Relaxed surfaces of LuMnRu (Imma)

Miller indices refer to the conventional cell with roughly a = 5.2 Å, b = 5.3 Å, c = 7.3 Å. A slab's termination, or an adsorbate's site, needn't be the most stable one. Unless it was free, the lattice is the bulk crystal's, which may come from another functional.

A (211) slab with CO added as an adsorbate (1 C, 16 Lu, 16 Mn, 1 O and 16 Ru atoms, net moment 1.1 μB), relaxed in RPBE with the first 25 atoms held:
50
Lattice="9.3136 0 0 2.9759 10.2048 0 0 0 24.102" pbc="T T F"
Ru 7.664 1.908 6.676
Lu 2.95 0.485 7.152
Lu 4.389 5.405 7.154
Mn 5.511 2.48 7.539
Mn 10.033 2.562 7.539
Mn 2.301 7.621 7.53
Mn 6.769 7.632 7.478
Lu 7.787 4.598 7.644
Ru 0.028 0.086 7.705
Ru 10.817 5.256 7.734
Lu 9.299 9.755 7.666
Ru 4.554 8.252 8.48
Ru 3.046 3.179 8.593
Lu 7.77 1.811 9.48
Lu 9.238 6.871 9.452
Ru 4.614 1.218 9.576
Mn 5.372 3.856 9.617
Ru 6.132 6.295 9.562
Mn 6.908 8.961 9.597
Mn 11.526 8.991 9.731
Mn 10.068 3.894 9.759
Lu 1.556 0.811 9.991
Lu 3.021 5.927 10.024
Ru 7.729 4.506 10.832
Ru 9.218 9.558 10.77
Lu 3.114 3.045 11.61
Lu 4.576 8.15 11.619
Mn 6.898 10.171 11.832
Mn 5.415 5.077 11.887
Mn 8.591 0.013 11.969
Ru 9.376 2.65 11.976
Mn 10.033 5.097 12.002
Lu 6.214 2.054 12.147
Lu 7.685 7.178 12.145
Ru 10.811 7.771 12.072
Ru 1.642 0.688 13.024
Ru 3.08 5.833 13.12
Ru 4.623 3.778 13.922
Ru 6.101 8.858 13.858
Mn 8.59 1.445 13.992
Lu 7.644 4.307 13.961
Lu 9.109 9.401 13.981
Mn 3.967 1.311 14.074
Mn 10.141 6.361 14.09
Mn 5.292 6.485 14.118
Lu 1.691 3.348 14.454
Lu 3.107 8.793 14.538
Ru 6.369 1.9 14.987
C 7.704 0.481 15.41
O 10.649 9.434 15.865

A (211) slab with CO added as an adsorbate (1 C, 16 Lu, 16 Mn, 1 O and 16 Ru atoms, net moment 0.2 μB), relaxed in RPBE with the first 25 atoms held:
50
Lattice="9.3136 0 0 2.9759 10.2048 0 0 0 24.102" pbc="T T F"
Ru 7.664 1.908 6.676
Lu 2.95 0.485 7.152
Lu 4.389 5.405 7.154
Mn 5.511 2.48 7.539
Mn 10.033 2.562 7.539
Mn 2.301 7.621 7.53
Mn 6.769 7.632 7.478
Lu 7.787 4.598 7.644
Ru 0.028 0.086 7.705
Ru 10.817 5.256 7.734
Lu 9.299 9.755 7.666
Ru 4.554 8.252 8.48
Ru 3.046 3.179 8.593
Lu 7.77 1.811 9.48
Lu 9.238 6.871 9.452
Ru 4.614 1.218 9.576
Mn 5.372 3.856 9.617
Ru 6.132 6.295 9.562
Mn 6.908 8.961 9.597
Mn 11.526 8.991 9.731
Mn 10.068 3.894 9.759
Lu 1.556 0.811 9.991
Lu 3.021 5.927 10.024
Ru 7.729 4.506 10.832
Ru 9.218 9.558 10.77
Lu 3.1 3.041 11.6
Lu 4.597 8.149 11.585
Mn 5.408 5.075 11.85
Mn 6.89 10.185 11.831
Mn 8.597 0.002 12.002
Ru 9.335 2.652 12.048
Mn 10.033 5.103 11.999
Ru 10.785 7.762 12.044
Lu 6.211 2.074 12.144
Lu 7.687 7.194 12.072
Ru 1.623 0.67 13.025
Ru 3.022 5.786 13.124
Ru 4.608 3.777 13.893
Lu 7.592 4.435 14.033
Mn 5.321 6.383 13.987
Ru 6.212 8.777 13.958
Lu 9.138 9.459 13.99
Mn 3.913 1.258 14.064
Mn 8.443 1.409 14.089
Mn 10.163 6.442 14.173
Lu 1.697 3.356 14.443
Lu 3.262 8.635 14.456
C 7.058 7.095 14.588
Ru 6.261 1.96 14.929
O 8.219 6.551 15.01

A (211) slab with CO added as an adsorbate (1 C, 16 Lu, 16 Mn, 1 O and 16 Ru atoms, net moment 2.6 μB), relaxed in RPBE with the first 25 atoms held:
50
Lattice="9.3136 0 0 2.9759 10.2048 0 0 0 24.102" pbc="T T F"
Ru 7.664 1.908 6.676
Lu 2.95 0.485 7.152
Lu 4.389 5.405 7.154
Mn 5.511 2.48 7.539
Mn 10.033 2.562 7.539
Mn 2.301 7.621 7.53
Mn 6.769 7.632 7.478
Lu 7.787 4.598 7.644
Ru 0.028 0.086 7.705
Ru 10.817 5.256 7.734
Lu 9.299 9.755 7.666
Ru 4.554 8.252 8.48
Ru 3.046 3.179 8.593
Lu 7.77 1.811 9.48
Lu 9.238 6.871 9.452
Ru 4.614 1.218 9.576
Mn 5.372 3.856 9.617
Ru 6.132 6.295 9.562
Mn 6.908 8.961 9.597
Mn 11.526 8.991 9.731
Mn 10.068 3.894 9.759
Lu 1.556 0.811 9.991
Lu 3.021 5.927 10.024
Ru 7.729 4.506 10.832
Ru 9.218 9.558 10.77
Lu 3.086 3.065 11.634
Lu 4.597 8.14 11.574
Mn 6.876 10.19 11.844
Mn 5.45 5.07 11.865
Mn 8.582 0.005 11.998
Mn 10.031 5.116 11.967
Ru 10.778 7.766 12.01
Lu 6.215 2.064 12.15
Ru 9.363 2.653 12.08
Lu 7.694 7.193 12.154
Ru 1.588 0.707 13.028
Ru 3.113 5.825 13.06
Ru 4.653 3.822 13.899
Ru 6.049 8.854 13.853
Mn 10.148 6.46 13.999
Lu 9.101 9.432 14.019
Mn 8.429 1.34 14.075
Mn 3.909 1.354 14.079
Lu 7.696 4.344 14.075
Mn 5.324 6.464 14.06
Lu 3.142 8.566 14.446
Lu 1.699 3.594 14.529
Ru 6.249 1.898 14.933
C 9.6 5.472 15.326
O 9.253 4.407 15.974

A (211) slab (16 Lu, 16 Mn and 16 Ru atoms, net moment 0.8 μB), relaxed in RPBE with the first 25 atoms held:
48
Lattice="9.3136 0 0 2.9759 10.2048 0 0 0 24.102" pbc="T T F"
Ru 7.664 1.908 6.676
Lu 2.95 0.485 7.152
Lu 4.389 5.405 7.154
Mn 5.511 2.48 7.539
Mn 10.033 2.562 7.539
Mn 2.301 7.621 7.53
Mn 6.769 7.632 7.478
Lu 7.787 4.598 7.644
Ru 0.028 0.086 7.705
Ru 10.817 5.256 7.734
Lu 9.299 9.755 7.666
Ru 4.554 8.252 8.48
Ru 3.046 3.179 8.593
Lu 7.77 1.811 9.48
Lu 9.238 6.871 9.452
Ru 4.614 1.218 9.576
Mn 5.372 3.856 9.617
Ru 6.132 6.295 9.562
Mn 6.908 8.961 9.597
Mn 11.526 8.991 9.731
Mn 10.068 3.894 9.759
Lu 1.556 0.811 9.991
Lu 3.021 5.927 10.024
Ru 7.729 4.506 10.832
Ru 9.218 9.558 10.77
Lu 3.099 3.049 11.611
Lu 4.611 8.139 11.578
Mn 6.88 10.171 11.842
Mn 5.421 5.074 11.87
Mn 8.596 0.003 11.986
Ru 9.353 2.641 12.024
Mn 10.035 5.103 12.003
Ru 10.815 7.767 12.04
Lu 6.201 2.049 12.123
Lu 7.708 7.194 12.152
Ru 1.61 0.682 13.012
Ru 3.076 5.817 13.122
Ru 4.625 3.777 13.896
Lu 7.643 4.309 13.942
Ru 6.124 8.812 13.87
Lu 9.159 9.468 13.96
Mn 3.936 1.3 14.061
Mn 8.459 1.382 14.066
Mn 5.328 6.446 14.074
Mn 10.173 6.431 14.124
Lu 1.704 3.374 14.451
Lu 3.242 8.662 14.451
Ru 6.3 1.95 14.928
